Relaxed structures: Cs2NbSeCl5

Films of Cs2NbSeCl5 with (100) faces were cut to different thicknesses. Each has the bulk's composition, and bare surfaces. Indices refer to the conventional cell of the ordered crystal (I4mm). The in-plane lattice was held at the bulk's, and all atoms relaxed.

Cs2NbSeCl5 (I4mm), relaxed in GAM (VASP):
{"group": "I4mm", "cell": {"a": 7.564, "c": 10.573}, "sites": [["Cl", "2a", 0, 0, 0.5227], ["Cl", "8c", 0.2265, 0.2265, 0.749], ["Cs", "4b", 0, 0.5, 0.0017], ["Nb", "2a", 0, 0, 0.7731], ["Se", "2a", 0, 0, 0.9924]]}

The (100) surface of Cs2NbSeCl5 (I4mm), 3.6 Å film, relaxed in HSE06 (our DFT code):
9
Lattice="7.5185 0 0 0 10.7182 0 0 0 16.3868" pbc="T T F"
Cl 2.044 2.675 6.502
Cl 5.474 2.675 6.502
Cl 3.759 0.349 8.193
Cs 0 0.396 8.193
Nb 3.759 2.912 8.193
Cs 0 4.928 8.193
Se 3.759 5.231 8.193
Cl 2.044 2.675 9.884
Cl 5.474 2.675 9.884

The (100) surface of Cs2NbSeCl5 (I4mm), 3.6 Å film, relaxed in PBEsol (our DFT code):
9
Lattice="7.2835 0 0 0 10.3678 0 0 0 16.3868" pbc="T T F"
Cl 1.933 2.582 6.506
Cl 5.35 2.582 6.506
Cs 0 0.341 8.193
Cl 3.642 0.269 8.193
Nb 3.642 2.81 8.193
Cs 0 4.821 8.193
Se 3.642 5.148 8.193
Cl 1.933 2.582 9.881
Cl 5.35 2.582 9.881

The (100) surface of Cs2NbSeCl5 (I4mm), 3.6 Å film, relaxed in r2SCAN (our DFT code):
9
Lattice="7.4119 0 0 0 10.525 0 0 0 16.3868" pbc="T T F"
Cl 1.987 2.625 6.496
Cl 5.425 2.625 6.496
Cs 0 0.327 8.193
Cl 3.706 0.282 8.193
Nb 3.706 2.86 8.193
Cs 0 4.911 8.193
Se 3.706 5.198 8.193
Cl 1.987 2.625 9.891
Cl 5.425 2.625 9.891

The (100) surface of Cs2NbSeCl5 (I4mm), 3.6 Å film, relaxed in GAM (VASP):
9
Lattice="7.5545 0 0 0 10.5951 0 0 0 16.3868" pbc="T T F"
Cl 2.046 2.65 6.491
Cl 5.509 2.65 6.491
Cs 0 0.328 8.193
Cl 3.777 0.26 8.193
Nb 3.777 2.895 8.193
Cs 0 4.931 8.193
Se 3.777 5.223 8.193
Cl 2.046 2.65 9.896
Cl 5.509 2.65 9.896

The (100) surface of Cs2NbSeCl5 (I4mm), 7.3 Å film, relaxed in HSE06 (our DFT code):
18
Lattice="7.5185 0 0 0 10.7182 0 0 0 20.0285" pbc="T T F"
Cl 1.996 2.619 6.542
Cl 5.522 2.619 6.542
Se 3.759 5.231 8.02
Nb 3.759 2.919 8.099
Cl 3.759 0.333 8.204
Cs 0 0.177 8.267
Cs 0 5.188 8.447
Cl 2.112 2.716 9.922
Cl 5.407 2.716 9.922
Cl 1.648 8.075 10.106
Cl 5.871 8.075 10.106
Cs 3.759 10.547 11.582
Cs 3.759 5.536 11.762
Cl 0 5.692 11.824
Nb 0 8.278 11.929
Se 0 10.59 12.008
Cl 1.763 7.978 13.487
Cl 5.756 7.978 13.487

The (100) surface of Cs2NbSeCl5 (I4mm), 7.3 Å film, relaxed in PBEsol (our DFT code):
18
Lattice="7.2835 0 0 0 10.3678 0 0 0 20.0285" pbc="T T F"
Cl 1.877 2.538 6.587
Cl 5.406 2.538 6.587
Nb 3.642 2.817 8.138
Se 3.642 5.149 8.072
Cl 3.642 0.258 8.225
Cs 0 0.147 8.323
Cs 0 5.04 8.46
Cl 2.003 2.614 9.959
Cl 5.281 2.614 9.959
Cl 1.639 7.798 10.069
Cl 5.645 7.798 10.069
Cs 3.642 10.224 11.569
Cs 3.642 5.331 11.705
Cl 0 5.442 11.804
Nb 0 8.001 11.89
Se 0 10.332 11.957
Cl 1.765 7.722 13.442
Cl 5.519 7.722 13.442

The (100) surface of Cs2NbSeCl5 (I4mm), 7.3 Å film, relaxed in r2SCAN (our DFT code):
18
Lattice="7.4119 0 0 0 10.525 0 0 0 20.0285" pbc="T T F"
Cl 1.938 2.577 6.53
Cl 5.474 2.577 6.53
Se 3.706 5.195 8.035
Nb 3.706 2.866 8.097
Cl 3.706 0.27 8.203
Cs 0 0.139 8.269
Cs 0 5.133 8.423
Cl 2.047 2.66 9.924
Cl 5.365 2.66 9.924
Cl 1.659 7.922 10.104
Cl 5.753 7.922 10.104
Cs 3.706 10.395 11.605
Cs 3.706 5.401 11.76
Cl 0 5.533 11.826
Nb 0 8.128 11.932
Se 0 10.458 11.994
Cl 1.768 7.839 13.499
Cl 5.644 7.839 13.499

The (100) surface of Cs2NbSeCl5 (I4mm), 7.3 Å film, relaxed in GAM (VASP):
18
Lattice="7.5545 0 0 0 10.5951 0 0 0 20.0285" pbc="T T F"
Cl 1.996 2.603 6.463
Cl 5.559 2.603 6.463
Nb 3.777 2.907 8.011
Se 3.777 5.222 7.96
Cl 3.777 0.244 8.124
Cs 0 0.124 8.186
Cs 0 5.171 8.487
Cl 2.114 2.681 9.874
Cl 5.441 2.681 9.874
Cl 1.663 7.978 10.155
Cl 5.891 7.978 10.155
Cs 3.777 10.468 11.541
Cs 3.777 5.422 11.843
Cl 0 5.542 11.905
Nb 0 8.204 12.018
Se 0 10.52 12.068
Cl 1.782 7.901 13.565
Cl 5.773 7.901 13.565

The (100) surface of Cs2NbSeCl5 (I4mm), 10.9 Å film, relaxed in HSE06 (our DFT code):
27
Lattice="7.5185 0 0 0 10.7182 0 0 0 23.6703" pbc="T T F"
Cl 2.015 2.592 6.431
Cl 5.504 2.592 6.431
Nb 3.759 2.902 8.013
Se 3.759 5.216 7.957
Cs 0 0.202 8.137
Cl 3.759 0.331 8.207
Cs 0 5.158 8.391
Cl 2.087 2.722 9.811
Cl 5.431 2.722 9.811
Cl 1.686 8.035 10.134
Cl 5.832 8.035 10.134
Cs 3.759 0.108 11.835
Cs 3.759 5.33 11.835
Cl 0 5.693 11.835
Nb 0 8.304 11.835
Se 0 10.615 11.835
Cl 1.686 8.035 13.536
Cl 5.832 8.035 13.536
Cl 2.087 2.722 13.859
Cl 5.431 2.722 13.859
Cs 0 5.158 15.279
Cs 0 0.202 15.533
Cl 3.759 0.331 15.463
Nb 3.759 2.902 15.657
Se 3.759 5.216 15.713
Cl 2.015 2.592 17.239
Cl 5.504 2.592 17.239

The (100) surface of Cs2NbSeCl5 (I4mm), 10.9 Å film, relaxed in PBEsol (our DFT code):
27
Lattice="7.2835 0 0 0 10.3678 0 0 0 23.6703" pbc="T T F"
Cl 1.899 2.522 6.541
Cl 5.385 2.522 6.541
Nb 3.642 2.801 8.123
Se 3.642 5.135 8.099
Cs 0 0.162 8.244
Cl 3.642 0.252 8.28
Cs 0 5.012 8.448
Cl 1.977 2.608 9.913
Cl 5.307 2.608 9.913
Cl 1.684 7.776 10.137
Cl 5.6 7.776 10.137
Cs 3.642 0.078 11.835
Cs 3.642 5.157 11.835
Cl 0 5.451 11.835
Nb 0 8.035 11.835
Se 0 10.365 11.835
Cl 1.684 7.776 13.533
Cl 5.6 7.776 13.533
Cl 1.977 2.608 13.757
Cl 5.307 2.608 13.757
Cs 0 5.012 15.222
Cs 0 0.162 15.426
Cl 3.642 0.252 15.39
Nb 3.642 2.801 15.547
Se 3.642 5.135 15.571
Cl 1.899 2.522 17.129
Cl 5.385 2.522 17.129

The (100) surface of Cs2NbSeCl5 (I4mm), 10.9 Å film, relaxed in r2SCAN (our DFT code):
27
Lattice="7.4119 0 0 0 10.525 0 0 0 23.6703" pbc="T T F"
Cl 1.956 2.557 6.464
Cl 5.456 2.557 6.464
Se 3.706 5.183 8.016
Nb 3.706 2.85 8.059
Cs 0 0.151 8.163
Cl 3.706 0.264 8.228
Cs 0 5.1 8.38
Cl 2.026 2.66 9.858
Cl 5.386 2.66 9.858
Cl 1.697 7.896 10.127
Cl 5.715 7.896 10.127
Cs 3.706 0.087 11.835
Cs 3.706 5.246 11.835
Cl 0 5.54 11.835
Nb 0 8.159 11.835
Se 0 10.485 11.835
Cl 1.697 7.896 13.544
Cl 5.715 7.896 13.544
Cl 2.026 2.66 13.813
Cl 5.386 2.66 13.813
Cs 0 5.1 15.29
Cl 3.706 0.264 15.442
Cs 0 0.151 15.507
Nb 3.706 2.85 15.611
Se 3.706 5.183 15.654
Cl 1.956 2.557 17.206
Cl 5.456 2.557 17.206

The (100) surface of Cs2NbSeCl5 (I4mm), 10.9 Å film, relaxed in GAM (VASP):
27
Lattice="7.5545 0 0 0 10.5951 0 0 0 23.6703" pbc="T T F"
Cl 2.014 2.55 6.348
Cl 5.54 2.55 6.348
Nb 3.777 2.87 7.924
Se 3.777 5.19 7.861
Cs 0 0.147 8.043
Cl 3.777 0.23 8.144
Cs 0 5.142 8.383
Cl 2.092 2.69 9.759
Cl 5.462 2.69 9.759
Cl 1.703 7.973 10.118
Cl 5.851 7.973 10.118
Cs 3.777 0.133 11.835
Cs 3.777 5.271 11.835
Cl 0 5.558 11.835
Nb 0 8.256 11.835
Se 0 10.566 11.835
Cl 1.703 7.973 13.552
Cl 5.851 7.973 13.552
Cl 2.092 2.69 13.911
Cl 5.462 2.69 13.911
Cs 0 5.142 15.287
Cl 3.777 0.23 15.526
Cs 0 0.147 15.627
Nb 3.777 2.87 15.746
Se 3.777 5.19 15.809
Cl 2.014 2.55 17.322
Cl 5.54 2.55 17.322

The (100) surface of Cs2NbSeCl5 (I4mm), 14.6 Å film, relaxed in HSE06 (our DFT code):
36
Lattice="7.5185 0 0 0 10.7182 0 0 0 27.312" pbc="T T F"
Cl 2.012 2.577 6.392
Cl 5.506 2.577 6.392
Se 3.759 5.206 7.896
Nb 3.759 2.892 7.967
Cs 0 0.182 8.09
Cl 3.759 0.321 8.164
Cs 0 5.155 8.366
Cl 2.092 2.718 9.772
Cl 5.427 2.718 9.772
Cl 1.674 8.026 10.039
Cl 5.844 8.026 10.039
Cs 3.759 5.368 11.731
Cs 3.759 0.065 11.753
Cl 0 5.703 11.818
Nb 0 8.299 11.764
Se 0 10.612 11.779
Cl 1.711 8.053 13.434
Cl 5.807 8.053 13.434
Cl 2.048 2.694 13.878
Cl 5.471 2.694 13.878
Cl 3.759 0.344 15.494
Nb 3.759 2.94 15.548
Se 3.759 5.253 15.533
Cs 0 0.009 15.581
Cs 0 5.425 15.559
Cl 2.085 2.667 17.273
Cl 5.433 2.667 17.273
Cl 1.667 8.077 17.54
Cl 5.851 8.077 17.54
Cs 3.759 10.514 18.946
Cl 0 5.68 19.148
Cs 3.759 5.541 19.222
Nb 0 8.251 19.345
Se 0 10.565 19.416
Cl 1.747 7.936 20.92
Cl 5.771 7.936 20.92

The (100) surface of Cs2NbSeCl5 (I4mm), 14.6 Å film, relaxed in PBEsol (our DFT code):
36
Lattice="7.2835 0 0 0 10.3678 0 0 0 27.312" pbc="T T F"
Cl 1.895 2.505 6.558
Cl 5.389 2.505 6.558
Nb 3.642 2.789 8.133
Se 3.642 5.123 8.09
Cs 0 0.144 8.262
Cl 3.642 0.243 8.296
Cs 0 5.006 8.477
Cl 1.982 2.605 9.931
Cl 5.302 2.605 9.931
Cl 1.669 7.769 10.106
Cl 5.615 7.769 10.106
Cs 3.642 0.051 11.821
Cs 3.642 5.192 11.785
Nb 0 8.028 11.831
Cl 0 5.455 11.879
Se 0 10.36 11.853
Cl 1.71 7.786 13.495
Cl 5.573 7.786 13.495
Cl 1.932 2.602 13.817
Cl 5.352 2.602 13.817
Cl 3.642 0.271 15.433
Cs 0 0.008 15.527
Nb 3.642 2.844 15.481
Cs 0 5.235 15.491
Se 3.642 5.176 15.459
Cl 1.973 2.585 17.206
Cl 5.311 2.585 17.206
Cl 1.66 7.789 17.381
Cl 5.624 7.789 17.381
Cs 3.642 10.19 18.835
Cs 3.642 5.328 19.05
Cl 0 5.427 19.016
Nb 0 7.973 19.18
Se 0 10.307 19.222
Cl 1.747 7.689 20.754
Cl 5.536 7.689 20.754

The (100) surface of Cs2NbSeCl5 (I4mm), 14.6 Å film, relaxed in r2SCAN (our DFT code):
36
Lattice="7.4119 0 0 0 10.525 0 0 0 27.312" pbc="T T F"
Cl 1.952 2.54 6.445
Cl 5.46 2.54 6.445
Nb 3.706 2.839 8.032
Se 3.706 5.171 7.974
Cs 0 0.132 8.147
Cl 3.706 0.253 8.207
Cs 0 5.095 8.381
Cl 2.031 2.654 9.84
Cl 5.381 2.654 9.84
Cl 1.686 7.888 10.076
Cl 5.726 7.888 10.076
Cs 3.706 0.058 11.788
Cs 3.706 5.278 11.756
Nb 0 8.153 11.809
Se 0 10.481 11.815
Cl 0 5.545 11.851
Cl 1.718 7.91 13.486
Cl 5.694 7.91 13.486
Cl 1.988 2.647 13.826
Cl 5.424 2.647 13.826
Cl 3.706 0.283 15.461
Nb 3.706 2.891 15.503
Se 3.706 5.219 15.497
Cs 0 5.32 15.524
Cs 0 0.015 15.556
Cl 2.02 2.625 17.236
Cl 5.392 2.625 17.236
Cl 1.675 7.916 17.472
Cl 5.737 7.916 17.472
Cs 3.706 10.358 18.931
Cl 0 5.516 19.105
Cs 3.706 5.395 19.165
Nb 0 8.101 19.28
Se 0 10.433 19.338
Cl 1.754 7.802 20.867
Cl 5.658 7.802 20.867

The (100) surface of Cs2NbSeCl5 (I4mm), 14.6 Å film, relaxed in GAM (VASP):
36
Lattice="7.5545 0 0 0 10.5951 0 0 0 27.312" pbc="T T F"
Cl 2.009 2.52 6.294
Cl 5.545 2.52 6.294
Se 3.777 5.164 7.778
Nb 3.777 2.847 7.861
Cs 0 0.103 7.97
Cl 3.777 0.209 8.089
Cs 0 5.122 8.338
Cl 2.098 2.679 9.706
Cl 5.457 2.679 9.706
Cl 1.688 7.954 10.005
Cl 5.866 7.954 10.005
Cs 3.777 0.102 11.733
Cs 3.777 5.326 11.701
Se 0 10.56 11.748
Cl 0 5.569 11.823
Nb 0 8.248 11.754
Cl 1.729 7.999 13.433
Cl 5.826 7.999 13.433
Cl 2.048 2.701 13.879
Cl 5.506 2.701 13.879
Cl 3.777 0.271 15.489
Cs 0 0.029 15.611
Nb 3.777 2.951 15.558
Se 3.777 5.263 15.564
Cs 0 5.4 15.579
Cl 2.089 2.656 17.307
Cl 5.465 2.656 17.307
Cl 1.679 7.977 17.606
Cl 5.875 7.977 17.606
Cs 3.777 10.42 18.974
Cl 0 5.507 19.224
Cs 3.777 5.401 19.342
Nb 0 8.145 19.451
Se 0 10.462 19.534
Cl 1.768 7.818 21.018
Cl 5.786 7.818 21.018
